Relaxed structures from a DFT study of a regular Ga-O bond near the interface of Al2O3 on Ga-terminated GaAs(001)

They can include metastable forms and reference structures, such as a clean host or a free molecule. Learned potentials proposed many of the starting structures, and made any amorphous part.

A reaction's end (Al56As48Ga56H4O95), relaxed in r2SCAN:
259
Lattice="11.3358 0 0 0 11.3358 0 -0.0466 0.1965 31.2178" pbc="T T T"
Ga 8.677 8.706 0.19
Ga 8.171 2.754 0.287
O 1.744 4.095 0.286
Ga 2.584 8.824 0.25
Ga 0.144 11.256 0.337
Ga 5.804 5.515 0.355
Ga 5.279 0.477 0.51
Ga 2.883 2.908 1.001
As 9.839 4.289 1.396
As 1.285 7.147 1.488
As 7.092 7.263 1.507
As 4.129 10.048 1.713
As 9.922 10.053 1.762
As 1.368 1.325 1.926
As 6.988 1.45 1.892
As 4.393 4.434 1.978
Ga 8.493 5.732 2.929
Ga 11.252 2.96 2.993
Ga 2.721 5.836 3.048
Ga 5.643 8.602 3.01
Ga 11.33 8.526 3.065
Ga 8.479 0.037 3.211
Ga 5.733 2.957 3.345
Ga 2.818 11.337 3.305
As 9.891 1.548 4.508
As 1.367 4.331 4.453
As 9.891 7.107 4.453
As 4.21 7.211 4.46
As 7.039 9.941 4.538
As 4.243 1.489 4.62
As 7.179 4.417 4.575
As 1.368 9.905 4.592
Ga 11.306 0.084 5.908
Ga 2.781 2.929 5.938
Ga 11.315 5.728 5.905
Ga 5.64 5.79 5.893
Ga 8.49 8.518 5.911
Ga 5.671 0.058 5.985
Ga 8.527 2.935 5.972
Ga 2.844 8.555 5.971
As 4.247 4.344 7.311
As 1.422 7.122 7.338
As 9.91 9.974 7.308
As 1.391 1.475 7.35
As 7.102 1.498 7.353
As 9.941 4.321 7.377
As 7.064 7.145 7.359
As 4.25 9.975 7.379
Ga 8.523 0.06 8.739
Ga 5.659 2.918 8.735
Ga 0.029 8.581 8.725
Ga 2.824 0.055 8.768
Ga -0.01 2.881 8.785
Ga 2.842 5.726 8.758
Ga 8.492 5.718 8.764
Ga 5.676 8.57 8.79
As 4.27 1.471 10.137
As 9.96 7.145 10.113
As 9.918 1.445 10.202
As 1.446 4.281 10.152
As 7.081 4.297 10.19
As 4.234 7.159 10.187
As 1.42 9.975 10.207
As 7.132 9.988 10.159
Ga 5.713 0.076 11.547
Ga 0.04 5.728 11.523
Ga 8.594 8.572 11.529
Ga 2.828 2.833 11.555
Ga 8.472 2.837 11.614
Ga 5.664 5.748 11.578
Ga 0.017 11.394 11.647
Ga 2.838 8.559 11.654
As 4.215 4.278 12.91
As 9.981 4.277 12.898
As 7.155 7.2 12.898
As 1.387 7.099 13.035
As 4.321 10.033 12.978
As 7.063 1.423 13.081
As 1.46 1.456 13.058
As 9.967 9.927 13.056
Ga 8.548 5.705 14.207
Ga 5.82 8.668 14.341
Ga 0.037 2.95 14.41
Ga 5.543 2.895 14.386
Ga 2.831 5.636 14.379
Ga 0.059 8.541 14.534
Ga 8.53 11.3 14.476
Ga 2.925 11.376 14.479
As 4.472 7.047 15.455
As 7.126 4.317 15.552
As 10.021 1.417 15.777
As 9.779 7.047 15.818
As 1.386 4.328 15.949
As 1.738 9.768 15.897
As 4.121 1.632 15.961
As 7.121 9.97 16.04
Ga 8.328 2.761 16.884
Ga 5.787 5.724 16.986
Ga 0.362 11.436 16.991
Ga 5.788 0.377 17.198
Ga 3.256 8.021 17.234
Ga 11.3 5.847 17.293
Ga 8.138 8.054 17.346
Ga 2.375 2.717 17.608
H 2.551 6.725 17.73
O 7.026 1.712 17.857
H 4.937 4.793 17.9
O 6.667 7.104 17.969
O 0.467 7.553 18.135
O 1.291 1.253 18.212
O 8.693 3.643 18.442
O 11.038 10.511 18.456
O 4.453 8.511 18.572
O 4.723 11.243 18.651
H 1.192 7.314 18.769
O 11.211 4.961 18.905
O 9.212 8.182 18.927
Al 10.881 8.847 18.902
O 2.799 3.865 19.019
O 2.144 10.065 19.438
Al 7.508 2.406 19.482
Al 5.798 7.642 19.564
Al 9.984 3.818 19.703
Al 3.817 9.758 19.707
Al 1.037 11.367 19.653
O 6.348 3.767 20.048
Al 5.176 0.756 20.079
Al 4.336 4.042 20.102
Al 1.324 4.713 20.14
O 4.838 6.025 20.171
O 6.883 0.754 20.314
O 9.084 2.285 20.325
O 1.783 6.625 20.253
O 0.29 3.142 20.417
O 7.28 6.88 20.439
O 6.137 9.295 20.496
O 11.19 8.614 20.643
O 4.325 2.209 20.692
Al 8.77 7.74 20.657
Al 7.204 5.164 20.811
O 10.846 11.296 20.846
O 9.005 4.869 20.874
Al 3.4 6.678 21.008
O 1.802 0.94 21.098
O 3.849 8.409 21.056
Al 7.3 10.528 21.249
O 4.26 10.979 21.157
O 2.995 4.672 21.281
O 8.693 9.383 21.276
Al 9.699 1.155 21.414
Al 0.479 7.085 21.431
O 0.259 5.3 21.655
Al 10.361 9.829 21.687
Al 3.386 1.131 21.799
Al 0.863 2.249 21.777
O 9.814 7.11 22.079
Al 4.992 9.29 22.17
O 8.508 0.291 22.269
Al 9.941 5.253 22.413
O 6.702 5.194 22.523
O 10.718 1.863 22.691
O 2.089 2.828 22.91
O 3.478 6.58 22.891
O 6.412 10.358 22.879
O 0.986 7.692 23.031
O 5.99 7.887 23.025
Al 2.897 4.533 23.062
O 6.626 2.124 23.282
O 8.975 3.865 23.348
Al 5.338 6.206 23.315
O 3.949 0.854 23.447
O 10.712 9.715 23.404
Al 7.186 3.803 23.526
O 3.656 9.418 23.535
O 4.559 4.409 23.615
Al 7.611 0.374 23.795
Al 2.591 7.94 23.796
Al 10.591 7.61 23.875
O 10.608 5.816 24.047
Al 9.801 2.484 24.069
Al 7.073 8.903 24.073
O 1.465 0.719 24.323
Al 5.283 1.628 24.283
Al 3.047 10.9 24.448
Al 0.356 10.704 24.522
O 1.977 4.506 24.622
O 8.196 10.209 24.597
Al 1.507 2.614 24.672
O 8.761 7.826 24.696
O 8.718 1.412 24.885
O 11.123 3.105 25.022
O 1.736 9.701 25.031
O 5.253 6.304 25.072
O 6.376 0.53 25.241
O 6.759 4.216 25.174
Al 4.947 4.474 25.397
Al 10.864 4.831 25.442
O 4.606 2.666 25.506
O 2.308 7.211 25.489
Al 9.446 9.405 25.518
O 10.992 8.168 25.613
O 6.063 8.973 25.618
O 10.577 10.795 25.866
O 3.952 11.401 25.934
Al 2.226 5.503 26.076
Al 5.821 7.347 26.335
Al 1.308 8.48 26.256
O 2.002 2.328 26.421
O 9.367 5.143 26.359
Al 5.617 10.539 26.381
Al 7.758 1.173 26.457
Al 8.94 7.115 26.524
Al 3.671 1.732 26.617
Al 7.568 4.588 26.717
O 3.743 4.887 26.679
O 0.601 5.275 26.794
O 7.309 6.518 26.805
O 7.907 2.807 27.073
O 8.848 8.925 27.118
O 4.603 7.244 27.602
Al 10.517 11.1 27.592
O 6.659 11.501 27.636
O 9.052 0.697 27.837
Al 0.847 2.309 27.821
O 6.052 4.542 27.839
O 2.073 9.027 27.776
O 4.808 9.853 27.857
O 10.664 3.174 28.028
O 9.908 6.927 28.03
O 0.684 0.564 28.055
Al 10.388 5.192 28.137
O 4.342 1.686 28.224
Al 4.516 5.552 28.293
Al 3.734 8.548 28.403
Al 9.001 2.678 28.462
O 10.995 9.706 28.535
O 8.639 4.528 28.804
Al 9.639 8.559 28.788
Al 4.832 11.325 28.788
Al 1.415 10.362 28.939
O 1.855 2.846 29.161
O 3.044 5.386 29.156
Al 7.691 11.465 29.24
Al 6.96 4.875 29.325
O 3.019 11.302 29.313
Al 3.14 1.728 29.555
O 0.107 5.363 29.61
O 8.42 9.849 29.739
Al 1.717 4.587 29.828
O 5.697 6.059 29.762
O 8.28 1.859 29.906
O 3.52 8.483 30.083
O 6.01 11.456 30.102
H 10.778 0.964 30.428
O 9.794 7.737 30.497
O 1.177 10.139 30.723
O 6.904 4.23 30.956
O 3.961 1.981 31.069
Ga 10.866 6.275 31.163

A reaction's end (Al56As48Ga56H4O95), relaxed in r2SCAN:
259
Lattice="11.3358 0 0 0 11.3358 0 -0.0466 0.1965 31.2178" pbc="T T T"
Ga 8.663 8.695 0.166
Ga 2.572 8.818 0.24
Ga 8.16 2.742 0.269
O 1.728 4.083 0.259
Ga 5.791 5.503 0.328
Ga 0.129 11.252 0.317
Ga 5.266 0.468 0.499
Ga 2.86 2.902 0.992
As 9.814 4.289 1.387
As 1.258 7.149 1.478
As 7.062 7.264 1.489
As 4.1 10.052 1.71
As 9.893 10.057 1.742
As 1.334 1.329 1.919
As 6.963 1.457 1.882
As 4.367 4.441 1.959
Ga 8.458 5.737 2.919
Ga 11.218 2.962 2.995
Ga 2.692 5.841 3.043
Ga 5.608 8.601 3.008
Ga 11.293 8.531 3.054
Ga 8.448 0.04 3.202
Ga 5.698 2.965 3.335
Ga 2.781 11.343 3.301
As 9.847 7.121 4.447
As 9.845 1.558 4.511
As 1.326 4.345 4.453
As 4.161 7.223 4.468
As 6.998 9.953 4.535
As 4.2 1.505 4.615
As 7.133 4.43 4.571
As 1.319 9.919 4.587
Ga 11.256 0.094 5.917
Ga 2.735 2.943 5.941
Ga 11.267 5.746 5.906
Ga 5.59 5.798 5.899
Ga 8.442 8.53 5.914
Ga 5.622 0.072 5.985
Ga 8.473 2.949 5.977
Ga 2.781 8.572 5.979
As 4.189 4.362 7.326
As 9.849 9.992 7.321
As 1.337 1.496 7.355
As 7.039 1.52 7.364
As 9.881 4.348 7.379
As 1.347 7.152 7.356
As 7.005 7.166 7.363
As 4.187 10.001 7.382
Ga 2.764 0.082 8.785
Ga 8.454 0.078 8.752
Ga 5.591 2.931 8.762
Ga 11.265 2.908 8.783
Ga 8.427 5.741 8.776
Ga 2.782 5.761 8.765
Ga 5.604 8.592 8.791
Ga 11.277 8.599 8.766
As 1.365 4.332 10.148
As 4.192 1.498 10.182
As 9.852 1.476 10.2
As 7.011 4.327 10.207
As 4.172 7.191 10.206
As 9.839 7.183 10.168
As 1.36 9.998 10.222
As 7.035 10.021 10.168
Ga 11.293 5.765 11.537
Ga 5.626 0.08 11.598
Ga 11.284 0.091 11.64
Ga 2.749 2.912 11.564
Ga 8.4 2.859 11.62
Ga 5.602 5.783 11.607
Ga 8.428 8.604 11.591
Ga 2.773 8.59 11.684
As 4.142 4.344 12.943
As 9.893 4.31 12.909
As 1.369 1.536 13.042
As 1.317 7.123 13.044
As 6.991 7.243 13.025
As 9.864 9.976 13.027
As 6.988 1.456 13.096
As 4.251 10.031 13.059
Ga 8.482 5.75 14.229
Ga 2.852 0.159 14.437
Ga 5.482 2.947 14.393
Ga 11.274 2.988 14.43
Ga 2.768 5.694 14.437
Ga 11.269 8.577 14.476
Ga 8.447 11.324 14.483
Ga 5.571 8.593 14.59
As 6.986 4.441 15.567
As 9.868 1.505 15.796
As 9.821 7.029 15.816
As 1.518 9.948 15.759
As 3.999 7.171 15.887
As 4.12 1.654 15.982
As 1.353 4.313 15.953
As 7.127 9.965 16.079
H 3.992 10.266 16.487
H 4.5 9.756 16.685
Ga 8.228 2.913 16.887
Ga 0.206 0.194 16.969
Ga 5.62 5.811 17.041
Ga 5.84 0.422 17.226
Ga 0.151 5.972 17.317
Ga 8.207 8.018 17.34
Ga 2.381 2.724 17.599
Ga 2.623 8.557 17.686
O 7.008 1.8 17.889
O 6.663 7.157 17.946
O 0.882 7.672 17.909
H 5.046 4.744 18.045
O 1.288 1.236 18.177
O 11.163 10.411 18.43
O 8.711 3.713 18.453
O 4.309 8.381 18.65
O 4.815 11.249 18.699
Al 11.091 8.704 18.813
O 11.256 5.088 18.925
O 9.42 8.005 18.862
O 2.828 3.887 18.996
O 2.328 9.988 19.199
Al 7.552 2.445 19.502
Al 5.819 7.616 19.538
Al 1.122 11.293 19.548
Al 10.034 3.882 19.677
Al 4.031 9.757 19.781
Al 5.22 0.802 20.121
O 6.394 3.783 20.085
Al 4.386 4.054 20.081
Al 1.388 4.756 20.123
O 4.919 6.058 20.224
O 6.932 0.766 20.325
O 9.141 2.314 20.308
O 0.346 3.173 20.347
O 1.884 6.607 20.279
O 7.34 6.912 20.402
O 6.074 9.31 20.43
Al 8.88 7.689 20.584
O -0.019 8.603 20.589
O 4.356 2.241 20.703
Al 7.238 5.201 20.811
O 10.901 11.287 20.774
O 9.05 4.917 20.863
O 1.862 0.886 20.996
Al 3.467 6.706 21.038
O 8.738 9.37 21.115
O 3.83 8.456 21.165
Al 7.335 10.505 21.201
O 4.286 11.021 21.187
O 3.077 4.657 21.27
Al 9.742 1.132 21.355
Al 0.578 7.079 21.409
Al 10.406 9.808 21.593
Al 0.903 2.21 21.665
O 0.315 5.297 21.655
Al 3.389 1.19 21.828
O 9.889 7.139 22.053
O 8.575 0.246 22.231
Al 5.018 9.285 22.248
Al 9.998 5.264 22.396
O 6.764 5.212 22.529
O 10.774 1.85 22.622
O 2.17 2.739 22.817
O 6.472 10.334 22.84
O 3.545 6.556 22.911
Al 2.978 4.485 23.028
O 1.054 7.687 23.02
O 6.037 7.877 23.03
O 6.677 2.111 23.262
O 9.026 3.855 23.316
Al 5.391 6.19 23.322
O 10.753 9.693 23.327
O 3.988 0.85 23.466
Al 7.235 3.797 23.509
O 4.629 4.373 23.614
O 3.726 9.408 23.61
Al 7.661 0.349 23.757
Al 10.65 7.622 23.829
Al 2.65 7.92 23.797
Al 9.846 2.457 24.006
O 10.639 5.826 24.031
Al 7.138 8.861 24.087
O 1.491 0.691 24.284
Al 5.339 1.621 24.277
Al 0.378 10.672 24.477
Al 3.079 10.895 24.467
Al 1.542 2.573 24.615
O 2.03 4.442 24.559
O 8.245 10.19 24.569
O 8.771 7.809 24.683
O 8.763 1.395 24.843
O 11.161 3.085 24.965
O 1.759 9.691 25.024
O 5.296 6.286 25.076
O 6.421 0.499 25.213
O 6.815 4.211 25.157
Al 5.003 4.455 25.403
Al 10.87 4.804 25.404
O 4.68 2.648 25.52
O 2.326 7.183 25.473
Al 9.478 9.384 25.51
O 11.017 8.171 25.575
O 6.111 8.956 25.622
O 10.605 10.78 25.829
O 3.985 11.394 25.949
Al 2.245 5.461 26.019
Al 1.332 8.462 26.237
O 9.389 5.128 26.334
Al 5.85 7.334 26.341
Al 7.793 1.151 26.423
O 2.031 2.307 26.379
Al 5.648 10.523 26.377
Al 8.96 7.096 26.504
Al 3.706 1.732 26.61
O 3.755 4.864 26.649
Al 7.601 4.568 26.713
O 0.627 5.233 26.742
O 7.336 6.503 26.818
O 7.924 2.782 27.044
O 8.869 8.909 27.101
O 4.611 7.23 27.587
Al 10.54 11.089 27.558
O 6.681 11.492 27.617
O 9.076 0.685 27.807
Al 0.865 2.299 27.777
O 6.052 4.524 27.803
O 2.088 9.013 27.76
O 4.831 9.834 27.855
O 0.704 0.554 28.023
O 10.676 3.161 27.994
O 9.946 6.915 27.997
Al 10.403 5.173 28.103
O 4.353 1.679 28.226
Al 4.511 5.534 28.265
Al 9.016 2.653 28.435
Al 3.746 8.534 28.396
O 11.008 9.697 28.511
O 8.632 4.513 28.756
Al 9.655 8.546 28.768
Al 4.832 11.312 28.778
Al 1.425 10.351 28.921
O 1.861 2.836 29.127
O 3.042 5.373 29.13
Al 7.693 11.454 29.223
Al 6.955 4.86 29.294
O 3.023 11.289 29.297
Al 3.138 1.717 29.542
O 0.103 5.346 29.585
O 5.691 6.04 29.733
O 8.424 9.839 29.715
Al 1.716 4.573 29.801
O 8.285 1.846 29.883
O 3.515 8.475 30.076
O 6.01 11.447 30.092
H 10.775 0.955 30.398
O 9.783 7.722 30.472
O 1.172 10.139 30.706
O 6.899 4.22 30.928
O 3.94 1.969 31.065
Ga 10.858 6.257 31.143

A reaction's end (Al56As48Ga56H4O95), relaxed in r2SCAN:
259
Lattice="11.3358 0 0 0 11.3358 0 -0.0466 0.1965 31.2178" pbc="T T T"
Ga 8.641 8.7 0.162
Ga 2.559 8.823 0.24
Ga 8.148 2.749 0.271
O 1.72 4.104 0.269
Ga 5.774 5.505 0.328
Ga 0.108 11.257 0.307
Ga 5.256 0.472 0.504
Ga 2.842 2.909 0.997
As 9.795 4.298 1.381
As 1.238 7.158 1.47
As 7.038 7.271 1.48
As 4.081 10.059 1.706
As 9.867 10.065 1.73
As 1.306 1.337 1.904
As 6.947 1.465 1.881
As 4.348 4.449 1.956
Ga 8.432 5.743 2.906
Ga 11.192 2.967 2.985
Ga 2.665 5.844 3.029
Ga 11.263 8.537 3.037
Ga 5.582 8.604 2.998
Ga 8.423 0.042 3.194
Ga 5.673 2.967 3.326
Ga 2.751 11.349 3.285
As 1.298 4.35 4.437
As 9.817 7.128 4.429
As 4.13 7.227 4.449
As 9.817 1.562 4.495
As 6.968 9.957 4.521
As 4.168 1.51 4.597
As 7.105 4.437 4.553
As 1.282 9.927 4.56
Ga 11.222 0.095 5.896
Ga 2.701 2.944 5.923
Ga 11.232 5.75 5.884
Ga 5.556 5.799 5.875
Ga 8.408 8.53 5.896
Ga 2.737 8.576 5.944
Ga 5.584 0.074 5.964
Ga 8.438 2.951 5.952
As 1.299 1.496 7.33
As 7.001 1.526 7.334
As 4.155 4.364 7.299
As 9.841 4.351 7.348
As 1.31 7.161 7.326
As 6.965 7.165 7.337
As 4.13 10.003 7.342
As 9.813 9.994 7.298
Ga 8.411 0.081 8.717
Ga 5.554 2.933 8.736
Ga 11.219 2.908 8.746
Ga 8.385 5.736 8.747
Ga 2.744 5.767 8.726
Ga 5.537 8.586 8.738
Ga 11.237 8.598 8.741
Ga 2.719 0.078 8.759
As 4.15 1.498 10.144
As 1.321 4.34 10.091
As 9.795 7.176 10.132
As 6.953 10.025 10.092
As 9.803 1.485 10.162
As 6.971 4.326 10.185
As 4.136 7.18 10.176
As 1.314 9.998 10.2
Ga 2.699 2.922 11.499
Ga 11.252 5.75 11.498
Ga 8.325 8.594 11.489
Ga 5.584 0.082 11.558
Ga 11.227 0.1 11.604
Ga 8.359 2.859 11.6
Ga 5.559 5.773 11.591
Ga 2.734 8.578 11.645
As 4.097 4.314 12.911
As 9.858 4.304 12.892
As 9.699 10.001 12.892
As 1.323 1.568 12.971
As 1.256 7.127 12.995
As 6.962 7.235 12.997
As 4.202 10.038 13.009
As 6.935 1.457 13.072
Ga 8.462 5.748 14.224
Ga 11.113 8.635 14.287
Ga 2.736 0.133 14.358
Ga 5.418 2.91 14.389
Ga 11.224 2.955 14.414
Ga 2.677 5.645 14.365
Ga 5.57 8.647 14.52
Ga 8.393 11.328 14.46
As 6.992 4.373 15.538
As 1.374 9.887 15.506
As 4.131 7.03 15.718
As 9.869 1.439 15.806
As 9.849 7.036 15.771
As 1.333 4.279 15.935
As 4.064 1.567 15.963
As 7.088 9.94 16.069
Ga 0.288 0.115 16.923
Ga 8.232 2.852 16.872
Ga 5.719 5.764 17.033
Ga 5.799 0.369 17.216
Ga 0.206 5.981 17.296
Ga 8.268 8.001 17.318
H 3.115 9.761 17.346
Ga 2.965 8.203 17.441
Ga 2.411 2.719 17.586
O 6.974 1.768 17.885
O 6.724 7.133 17.939
O 1.073 7.641 17.865
H 5.049 4.818 18.082
O 1.304 1.235 18.168
O 8.723 3.674 18.435
O -0.002 10.376 18.446
H 2.507 10.134 18.509
O 4.847 11.158 18.724
O 9.541 7.985 18.824
O 4.346 8.203 18.81
Al 11.252 8.659 18.785
O 11.282 5.102 18.918
O 2.862 3.881 18.995
Al 7.565 2.424 19.49
O 2.41 10.216 19.499
Al 5.905 7.549 19.561
Al 1.06 11.436 19.633
Al 10.045 3.881 19.666
Al 4.171 9.679 19.862
Al 5.25 0.77 20.119
O 6.415 3.759 20.093
Al 4.408 4.019 20.121
Al 1.418 4.756 20.124
O 6.961 0.738 20.32
O 9.149 2.315 20.314
O 0.357 3.176 20.35
O 5.011 6.018 20.334
O 1.928 6.598 20.303
O 7.424 6.898 20.39
O 6.091 9.277 20.438
Al 8.965 7.683 20.542
O 0.051 8.599 20.581
O 4.374 2.206 20.694
Al 7.247 5.191 20.825
O 10.89 11.312 20.766
O 9.074 4.908 20.865
O 1.848 0.956 21.078
Al 3.516 6.712 21.052
O 8.78 9.365 21.072
Al 7.363 10.484 21.21
O 4.359 11.011 21.24
O 3.095 4.631 21.284
O 3.835 8.465 21.262
Al 9.741 1.151 21.385
Al 0.619 7.073 21.431
Al 10.444 9.802 21.568
Al 0.913 2.294 21.733
O 0.348 5.288 21.671
Al 3.423 1.158 21.833
O 9.941 7.146 22.037
O 8.586 0.235 22.243
Al 5.032 9.284 22.334
Al 10.019 5.266 22.397
O 6.791 5.211 22.545
O 10.775 1.869 22.646
O 2.159 2.806 22.886
O 3.551 6.539 22.934
O 6.506 10.313 22.856
O 1.079 7.693 23.04
Al 2.982 4.524 23.059
O 6.054 7.868 23.062
O 6.687 2.116 23.27
O 9.042 3.865 23.33
Al 5.409 6.176 23.338
O 10.78 9.712 23.307
O 3.985 0.868 23.489
Al 7.254 3.799 23.526
O 4.641 4.374 23.634
O 3.75 9.418 23.681
Al 7.673 0.347 23.769
Al 10.673 7.636 23.831
Al 2.674 7.92 23.818
Al 9.856 2.474 24.037
O 10.648 5.842 24.033
Al 7.169 8.851 24.113
O 1.494 0.721 24.313
Al 5.347 1.636 24.29
Al 0.38 10.699 24.477
Al 3.075 10.919 24.505
O 2.03 4.493 24.598
O 8.263 10.197 24.589
Al 1.554 2.61 24.652
O 8.781 7.816 24.685
O 8.768 1.404 24.854
O 11.17 3.106 24.993
O 1.753 9.722 25.041
O 5.302 6.291 25.093
O 6.426 0.5 25.216
O 6.829 4.222 25.168
Al 5.016 4.464 25.427
Al 10.891 4.831 25.413
O 4.699 2.659 25.542
O 2.338 7.21 25.499
Al 9.491 9.39 25.527
O 11.024 8.187 25.577
O 6.127 8.963 25.638
O 10.608 10.793 25.834
O 3.991 11.414 25.976
Al 2.254 5.492 26.058
Al 1.335 8.488 26.247
O 9.4 5.144 26.337
Al 7.796 1.159 26.431
O 2.045 2.334 26.406
Al 5.855 7.342 26.355
Al 5.654 10.53 26.388
Al 8.965 7.101 26.512
Al 3.718 1.753 26.634
Al 7.613 4.578 26.726
O 3.762 4.872 26.668
O 0.629 5.261 26.768
O 7.342 6.511 26.829
O 7.93 2.791 27.049
O 8.87 8.912 27.106
O 4.612 7.241 27.596
Al 10.544 11.106 27.562
O 6.683 11.505 27.623
O 9.079 0.696 27.813
Al 0.868 2.314 27.794
O 6.053 4.534 27.803
O 2.091 9.03 27.771
O 4.836 9.843 27.866
O 0.707 0.568 28.027
O 10.678 3.174 28.005
O 9.953 6.928 28.003
Al 10.41 5.187 28.107
O 4.359 1.697 28.25
Al 4.51 5.546 28.276
Al 9.017 2.664 28.441
Al 3.748 8.544 28.406
O 11.007 9.709 28.51
O 8.628 4.526 28.752
Al 9.654 8.558 28.772
Al 4.829 11.322 28.787
Al 1.425 10.364 28.925
O 1.859 2.849 29.147
O 3.031 5.394 29.131
Al 7.69 11.465 29.229
Al 6.951 4.869 29.296
O 3.022 11.301 29.302
Al 3.136 1.727 29.556
O 0.098 5.356 29.594
O 5.683 6.045 29.734
O 8.419 9.849 29.712
Al 1.711 4.59 29.812
O 8.28 1.856 29.885
O 3.514 8.481 30.084
O 6.008 11.454 30.099
H 10.756 0.952 30.381
O 9.769 7.731 30.474
O 1.163 10.148 30.706
O 6.887 4.226 30.927
O 3.933 1.976 31.079
Ga 10.843 6.267 31.145
